Relaxed structures from a DFT study of RuH2(PF3)3 adsorbed on Al-terminated RuAl(100)

They can include metastable forms and reference structures, such as a clean host or a free molecule. Learned potentials proposed many of the starting structures, and made any amorphous part.

A slab (Al72F9H2P3Ru55), relaxed in rev-vdW-DF2 with the first 72 atoms held:
141
Lattice="12.6974 0 0 0 12.6974 0 0 0 27.5" pbc="T T F"
Al 0 0 6
Al 4.233 0 6
Al 8.465 0 6
Al 2.116 2.116 6
Al 6.349 2.116 6
Al 10.581 2.116 6
Al 0 4.233 6
Al 4.233 4.233 6
Al 8.465 4.233 6
Al 2.116 6.349 6
Al 6.349 6.349 6
Al 10.581 6.349 6
Al 0 8.465 6
Al 4.233 8.465 6
Al 8.465 8.465 6
Al 2.116 10.581 6
Al 6.349 10.581 6
Al 10.581 10.581 6
Ru 2.116 0 7.496
Ru 6.349 0 7.496
Ru 10.581 0 7.496
Ru 0 2.116 7.496
Ru 4.233 2.116 7.496
Ru 8.465 2.116 7.496
Ru 2.116 4.233 7.496
Ru 6.349 4.233 7.496
Ru 10.581 4.233 7.496
Ru 0 6.349 7.496
Ru 4.233 6.349 7.496
Ru 8.465 6.349 7.496
Ru 2.116 8.465 7.496
Ru 6.349 8.465 7.496
Ru 10.581 8.465 7.496
Ru 0 10.581 7.496
Ru 4.233 10.581 7.496
Ru 8.465 10.581 7.496
Al 0 0 8.993
Al 4.233 0 8.993
Al 8.465 0 8.993
Al 2.116 2.116 8.993
Al 6.349 2.116 8.993
Al 10.581 2.116 8.993
Al 0 4.233 8.993
Al 4.233 4.233 8.993
Al 8.465 4.233 8.993
Al 2.116 6.349 8.993
Al 6.349 6.349 8.993
Al 10.581 6.349 8.993
Al 0 8.465 8.993
Al 4.233 8.465 8.993
Al 8.465 8.465 8.993
Al 2.116 10.581 8.993
Al 6.349 10.581 8.993
Al 10.581 10.581 8.993
Ru 2.116 0 10.489
Ru 6.349 0 10.489
Ru 10.581 0 10.489
Ru 0 2.116 10.489
Ru 4.233 2.116 10.489
Ru 8.465 2.116 10.489
Ru 2.116 4.233 10.489
Ru 6.349 4.233 10.489
Ru 10.581 4.233 10.489
Ru 0 6.349 10.489
Ru 4.233 6.349 10.489
Ru 8.465 6.349 10.489
Ru 2.116 8.465 10.489
Ru 6.349 8.465 10.489
Ru 10.581 8.465 10.489
Ru 0 10.581 10.489
Ru 4.233 10.581 10.489
Ru 8.465 10.581 10.489
Al 0.005 0.008 11.957
Al 4.227 0.006 11.958
Al 8.465 -0.001 11.957
Al 2.116 2.115 11.971
Al 6.347 2.115 11.956
Al 10.582 2.116 11.957
Al 0.006 4.229 11.959
Al 4.226 4.23 11.961
Al 8.466 4.234 11.956
Al 2.117 6.324 11.955
Al 6.351 6.355 11.961
Al 10.575 6.354 11.958
Al 4.257 8.464 11.955
Al 8.465 8.465 11.971
Al 12.68 8.465 11.952
Al 2.116 10.599 11.952
Al 6.353 10.575 11.959
Al 10.573 10.577 11.957
Ru 2.128 8.454 13.443
Ru 6.346 -0.001 13.526
Ru 10.582 -0.001 13.53
Ru -0.001 2.117 13.543
Ru 4.233 2.116 13.546
Ru 8.465 2.116 13.542
Ru 6.349 4.232 13.52
Ru 10.582 4.235 13.526
Ru 8.465 6.348 13.546
Ru 0.011 6.363 13.508
Ru 4.216 6.365 13.515
Ru 0.005 10.577 13.501
Ru 4.218 10.57 13.506
Ru 8.464 10.583 13.543
Ru 2.117 4.248 13.555
Ru 6.333 8.465 13.555
Ru 10.6 8.466 13.553
Ru 2.116 12.677 13.554
Al 2.115 2.114 14.784
Al 6.345 2.117 14.783
Al 10.585 2.118 14.783
Al 8.464 4.236 14.783
Al 0 4.258 14.778
Al 4.235 4.261 14.778
Al 6.32 6.346 14.778
Al 10.606 6.35 14.777
Al 0.06 8.478 14.824
Al 8.467 8.466 14.784
Al 2.104 10.519 14.829
Al 6.323 10.581 14.777
Al 10.601 10.581 14.779
Al 0 12.678 14.779
Al 4.232 12.672 14.777
Al 8.463 12.694 14.783
Al 2.11 6.376 14.871
Al 4.205 8.472 14.871
H 2.075 6.747 16.643
H 3.848 8.513 16.646
Ru 2.189 8.407 17.195
F 11.928 6.936 17.794
F 11.694 9.338 17.845
F 3.685 11.357 17.776
F 1.285 11.605 17.847
P 0.13 8.23 18.012
P 2.388 10.466 18.008
F 4.381 6.283 18.366
P 3.246 7.298 18.813
F 0.059 8.208 19.599
F 2.424 10.541 19.593
F 2.453 6.31 19.76
F 4.072 8.05 19.93

A slab (Al72F9H2P3Ru55), relaxed in rev-vdW-DF2 with the first 72 atoms held:
141
Lattice="12.6974 0 0 0 12.6974 0 0 0 27.5" pbc="T T F"
Al 0 0 6
Al 4.233 0 6
Al 8.465 0 6
Al 2.116 2.116 6
Al 6.349 2.116 6
Al 10.581 2.116 6
Al 0 4.233 6
Al 4.233 4.233 6
Al 8.465 4.233 6
Al 2.116 6.349 6
Al 6.349 6.349 6
Al 10.581 6.349 6
Al 0 8.465 6
Al 4.233 8.465 6
Al 8.465 8.465 6
Al 2.116 10.581 6
Al 6.349 10.581 6
Al 10.581 10.581 6
Ru 2.116 0 7.496
Ru 6.349 0 7.496
Ru 10.581 0 7.496
Ru 0 2.116 7.496
Ru 4.233 2.116 7.496
Ru 8.465 2.116 7.496
Ru 2.116 4.233 7.496
Ru 6.349 4.233 7.496
Ru 10.581 4.233 7.496
Ru 0 6.349 7.496
Ru 4.233 6.349 7.496
Ru 8.465 6.349 7.496
Ru 2.116 8.465 7.496
Ru 6.349 8.465 7.496
Ru 10.581 8.465 7.496
Ru 0 10.581 7.496
Ru 4.233 10.581 7.496
Ru 8.465 10.581 7.496
Al 0 0 8.993
Al 4.233 0 8.993
Al 8.465 0 8.993
Al 2.116 2.116 8.993
Al 6.349 2.116 8.993
Al 10.581 2.116 8.993
Al 0 4.233 8.993
Al 4.233 4.233 8.993
Al 8.465 4.233 8.993
Al 2.116 6.349 8.993
Al 6.349 6.349 8.993
Al 10.581 6.349 8.993
Al 0 8.465 8.993
Al 4.233 8.465 8.993
Al 8.465 8.465 8.993
Al 2.116 10.581 8.993
Al 6.349 10.581 8.993
Al 10.581 10.581 8.993
Ru 2.116 0 10.489
Ru 6.349 0 10.489
Ru 10.581 0 10.489
Ru 0 2.116 10.489
Ru 4.233 2.116 10.489
Ru 8.465 2.116 10.489
Ru 2.116 4.233 10.489
Ru 6.349 4.233 10.489
Ru 10.581 4.233 10.489
Ru 0 6.349 10.489
Ru 4.233 6.349 10.489
Ru 8.465 6.349 10.489
Ru 2.116 8.465 10.489
Ru 6.349 8.465 10.489
Ru 10.581 8.465 10.489
Ru 0 10.581 10.489
Ru 4.233 10.581 10.489
Ru 8.465 10.581 10.489
Al 0 12.667 11.942
Al 4.234 0.008 11.964
Al 8.464 0.008 11.965
Al 2.149 2.116 11.955
Al 6.349 2.118 11.98
Al 10.549 2.116 11.955
Al 4.235 4.223 11.966
Al 8.462 4.223 11.966
Al 0 4.26 11.957
Al 6.349 6.347 11.957
Al 2.113 6.35 11.957
Al 10.584 6.35 11.957
Al 0 8.452 11.961
Al 4.233 8.466 11.956
Al 8.465 8.466 11.956
Al 2.118 10.586 11.958
Al 6.349 10.583 11.957
Al 10.579 10.586 11.958
Ru 0 2.121 13.381
Ru 2.111 0.026 13.545
Ru 6.349 0.003 13.536
Ru 10.587 0.026 13.545
Ru 2.095 4.216 13.516
Ru 6.349 4.233 13.542
Ru 10.602 4.216 13.516
Ru 0 6.322 13.544
Ru 4.23 6.348 13.528
Ru 8.468 6.348 13.529
Ru 2.119 8.464 13.536
Ru 6.349 8.467 13.537
Ru 10.579 8.464 13.536
Ru 0 10.566 13.518
Ru 4.232 10.585 13.531
Ru 8.465 10.585 13.531
Ru 4.196 2.116 13.589
Ru 8.501 2.116 13.589
Al 0 0.011 14.732
Al 6.349 2.12 14.783
Al 4.205 4.239 14.78
Al 8.492 4.239 14.78
Al 2.105 6.328 14.772
Al 6.349 6.346 14.782
Al 10.592 6.328 14.772
Al 0 8.441 14.775
Al 4.23 8.465 14.78
Al 8.467 8.465 14.78
Al 2.109 10.593 14.771
Al 6.349 10.585 14.784
Al 10.588 10.593 14.77
Al 4.225 12.695 14.796
Al 8.472 12.695 14.796
Al 2.002 2.144 14.907
Al 10.695 2.145 14.906
Al 0 4.183 14.94
H 1.309 2.042 16.632
H 11.388 2.04 16.632
Ru -0.001 2.985 17.344
F 1.726 5.838 17.542
F 10.97 5.839 17.539
F 3.131 3.937 17.796
F 9.565 3.94 17.796
P 1.6 4.309 18.035
P 11.096 4.311 18.033
P 12.684 1.46 19.005
F 1.124 0.351 19.088
F 11.444 0.478 19.175
F 1.723 4.658 19.573
F 10.974 4.662 19.572
F 0.066 1.94 20.512

A slab (Al72F9H2P3Ru55), relaxed in rev-vdW-DF2 with the first 72 atoms held:
141
Lattice="12.6974 0 0 0 12.6974 0 0 0 27.5" pbc="T T F"
Al 0 0 6
Al 4.233 0 6
Al 8.465 0 6
Al 2.116 2.116 6
Al 6.349 2.116 6
Al 10.581 2.116 6
Al 0 4.233 6
Al 4.233 4.233 6
Al 8.465 4.233 6
Al 2.116 6.349 6
Al 6.349 6.349 6
Al 10.581 6.349 6
Al 0 8.465 6
Al 4.233 8.465 6
Al 8.465 8.465 6
Al 2.116 10.581 6
Al 6.349 10.581 6
Al 10.581 10.581 6
Ru 2.116 0 7.496
Ru 6.349 0 7.496
Ru 10.581 0 7.496
Ru 0 2.116 7.496
Ru 4.233 2.116 7.496
Ru 8.465 2.116 7.496
Ru 2.116 4.233 7.496
Ru 6.349 4.233 7.496
Ru 10.581 4.233 7.496
Ru 0 6.349 7.496
Ru 4.233 6.349 7.496
Ru 8.465 6.349 7.496
Ru 2.116 8.465 7.496
Ru 6.349 8.465 7.496
Ru 10.581 8.465 7.496
Ru 0 10.581 7.496
Ru 4.233 10.581 7.496
Ru 8.465 10.581 7.496
Al 0 0 8.993
Al 4.233 0 8.993
Al 8.465 0 8.993
Al 2.116 2.116 8.993
Al 6.349 2.116 8.993
Al 10.581 2.116 8.993
Al 0 4.233 8.993
Al 4.233 4.233 8.993
Al 8.465 4.233 8.993
Al 2.116 6.349 8.993
Al 6.349 6.349 8.993
Al 10.581 6.349 8.993
Al 0 8.465 8.993
Al 4.233 8.465 8.993
Al 8.465 8.465 8.993
Al 2.116 10.581 8.993
Al 6.349 10.581 8.993
Al 10.581 10.581 8.993
Ru 2.116 0 10.489
Ru 6.349 0 10.489
Ru 10.581 0 10.489
Ru 0 2.116 10.489
Ru 4.233 2.116 10.489
Ru 8.465 2.116 10.489
Ru 2.116 4.233 10.489
Ru 6.349 4.233 10.489
Ru 10.581 4.233 10.489
Ru 0 6.349 10.489
Ru 4.233 6.349 10.489
Ru 8.465 6.349 10.489
Ru 2.116 8.465 10.489
Ru 6.349 8.465 10.489
Ru 10.581 8.465 10.489
Ru 0 10.581 10.489
Ru 4.233 10.581 10.489
Ru 8.465 10.581 10.489
Al 0.004 0.008 11.957
Al 4.227 0.006 11.958
Al 8.465 -0.001 11.957
Al 2.116 2.116 11.971
Al 6.347 2.115 11.956
Al 10.582 2.116 11.957
Al 0.006 4.229 11.959
Al 4.226 4.23 11.961
Al 8.466 4.234 11.956
Al 2.117 6.324 11.955
Al 6.351 6.355 11.961
Al 10.575 6.354 11.958
Al 4.258 8.464 11.955
Al 8.466 8.465 11.971
Al 12.679 8.465 11.952
Al 2.116 10.599 11.952
Al 6.353 10.575 11.959
Al 10.573 10.577 11.957
Ru 2.128 8.453 13.44
Ru 6.346 -0.001 13.526
Ru 10.582 -0.001 13.53
Ru 4.233 2.116 13.547
Ru 8.465 2.116 13.542
Ru 12.696 2.117 13.543
Ru 6.349 4.232 13.52
Ru 10.582 4.235 13.526
Ru 8.464 6.348 13.547
Ru 0.011 6.363 13.506
Ru 4.216 6.365 13.517
Ru 0.004 10.577 13.5
Ru 4.218 10.57 13.506
Ru 8.464 10.583 13.543
Ru 2.116 4.248 13.555
Ru 6.333 8.465 13.555
Ru 10.601 8.466 13.555
Ru 2.116 12.678 13.554
Al 2.115 2.114 14.784
Al 6.345 2.118 14.783
Al 10.585 2.118 14.783
Al 8.464 4.236 14.783
Al 0 4.259 14.777
Al 4.235 4.261 14.779
Al 6.32 6.346 14.779
Al 10.607 6.35 14.777
Al 0.063 8.478 14.828
Al 8.468 8.466 14.785
Al 2.103 10.519 14.826
Al 6.323 10.581 14.778
Al 10.601 10.581 14.779
Al 0 12.677 14.778
Al 4.231 12.672 14.778
Al 8.463 12.694 14.783
Al 2.108 6.377 14.872
Al 4.204 8.473 14.872
H 2.062 6.748 16.644
H 3.83 8.517 16.644
Ru 2.168 8.41 17.192
F 11.907 6.927 17.774
F 11.669 9.329 17.836
F 3.643 11.37 17.781
F 1.241 11.605 17.834
P 0.107 8.222 18.001
P 2.349 10.472 18.002
F 4.314 6.248 18.373
P 3.252 7.34 18.818
F 0.03 8.19 19.587
F 2.373 10.547 19.588
F 4.178 8.125 19.83
F 2.479 6.455 19.874

A slab (Al72F9H2P3Ru55), relaxed in rev-vdW-DF2 with the first 72 atoms held:
141
Lattice="12.6974 0 0 0 12.6974 0 0 0 27.5" pbc="T T F"
Al 0 0 6
Al 4.233 0 6
Al 8.465 0 6
Al 2.116 2.116 6
Al 6.349 2.116 6
Al 10.581 2.116 6
Al 0 4.233 6
Al 4.233 4.233 6
Al 8.465 4.233 6
Al 2.116 6.349 6
Al 6.349 6.349 6
Al 10.581 6.349 6
Al 0 8.465 6
Al 4.233 8.465 6
Al 8.465 8.465 6
Al 2.116 10.581 6
Al 6.349 10.581 6
Al 10.581 10.581 6
Ru 2.116 0 7.496
Ru 6.349 0 7.496
Ru 10.581 0 7.496
Ru 0 2.116 7.496
Ru 4.233 2.116 7.496
Ru 8.465 2.116 7.496
Ru 2.116 4.233 7.496
Ru 6.349 4.233 7.496
Ru 10.581 4.233 7.496
Ru 0 6.349 7.496
Ru 4.233 6.349 7.496
Ru 8.465 6.349 7.496
Ru 2.116 8.465 7.496
Ru 6.349 8.465 7.496
Ru 10.581 8.465 7.496
Ru 0 10.581 7.496
Ru 4.233 10.581 7.496
Ru 8.465 10.581 7.496
Al 0 0 8.993
Al 4.233 0 8.993
Al 8.465 0 8.993
Al 2.116 2.116 8.993
Al 6.349 2.116 8.993
Al 10.581 2.116 8.993
Al 0 4.233 8.993
Al 4.233 4.233 8.993
Al 8.465 4.233 8.993
Al 2.116 6.349 8.993
Al 6.349 6.349 8.993
Al 10.581 6.349 8.993
Al 0 8.465 8.993
Al 4.233 8.465 8.993
Al 8.465 8.465 8.993
Al 2.116 10.581 8.993
Al 6.349 10.581 8.993
Al 10.581 10.581 8.993
Ru 2.116 0 10.489
Ru 6.349 0 10.489
Ru 10.581 0 10.489
Ru 0 2.116 10.489
Ru 4.233 2.116 10.489
Ru 8.465 2.116 10.489
Ru 2.116 4.233 10.489
Ru 6.349 4.233 10.489
Ru 10.581 4.233 10.489
Ru 0 6.349 10.489
Ru 4.233 6.349 10.489
Ru 8.465 6.349 10.489
Ru 2.116 8.465 10.489
Ru 6.349 8.465 10.489
Ru 10.581 8.465 10.489
Ru 0 10.581 10.489
Ru 4.233 10.581 10.489
Ru 8.465 10.581 10.489
Al 6.343 2.119 11.948
Al 4.233 4.225 11.949
Al 2.108 6.346 11.94
Al 0.005 8.47 11.945
Al 4.237 8.472 11.946
Al 8.47 12.689 11.945
Al 4.231 0 11.953
Al 2.117 2.116 11.954
Al 10.586 2.115 11.956
Al 12.695 4.229 11.952
Al 8.466 4.254 11.973
Al 6.37 6.346 11.968
Al 10.561 6.34 11.979
Al 8.458 8.45 11.977
Al 2.114 10.584 11.955
Al 6.349 10.58 11.952
Al 10.584 10.591 11.957
Al 12.694 12.696 11.957
Ru 2.117 0.001 13.529
Ru 6.347 0 13.524
Ru 0.002 2.116 13.519
Ru 4.232 2.116 13.527
Ru 8.464 2.087 13.488
Ru 2.114 4.232 13.536
Ru 6.351 4.233 13.542
Ru 10.581 4.242 13.543
Ru 0.005 6.347 13.504
Ru 4.201 6.346 13.486
Ru 2.123 8.464 13.516
Ru 6.354 8.464 13.526
Ru 10.584 8.474 13.477
Ru 4.234 10.583 13.532
Ru 8.477 10.588 13.519
Ru 12.686 10.583 13.537
Ru 10.582 12.685 13.557
Ru 8.473 6.355 13.794
Al 12.696 8.463 14.741
Al 0.003 0.002 14.779
Al 4.233 0.002 14.776
Al 2.115 2.114 14.776
Al 6.35 2.112 14.772
Al 10.584 2.116 14.767
Al 8.474 4.105 14.779
Al 4.232 4.234 14.774
Al 12.69 4.232 14.776
Al 2.106 6.354 14.774
Al 6.226 6.357 14.764
Al 4.234 8.464 14.76
Al 2.108 10.577 14.769
Al 6.36 10.579 14.765
Al 8.461 12.688 14.777
Al 10.689 6.383 14.869
Al 8.48 8.574 14.86
Al 10.579 10.56 14.858
H 8.286 6.105 15.525
H 10.556 6.481 16.678
F 10.483 10.331 16.874
Ru 9.012 7.121 17.066
F 8.725 3.851 17.602
F 5.707 7.144 17.657
P 10.143 8.828 17.761
F 6.614 9.363 17.767
P 7.108 7.86 17.938
F 11.689 8.673 18.091
P 9.046 5.277 18.296
F 10.398 4.819 18.977
F 9.73 9.684 19.028
F 8.097 5.07 19.545
F 6.998 7.832 19.513
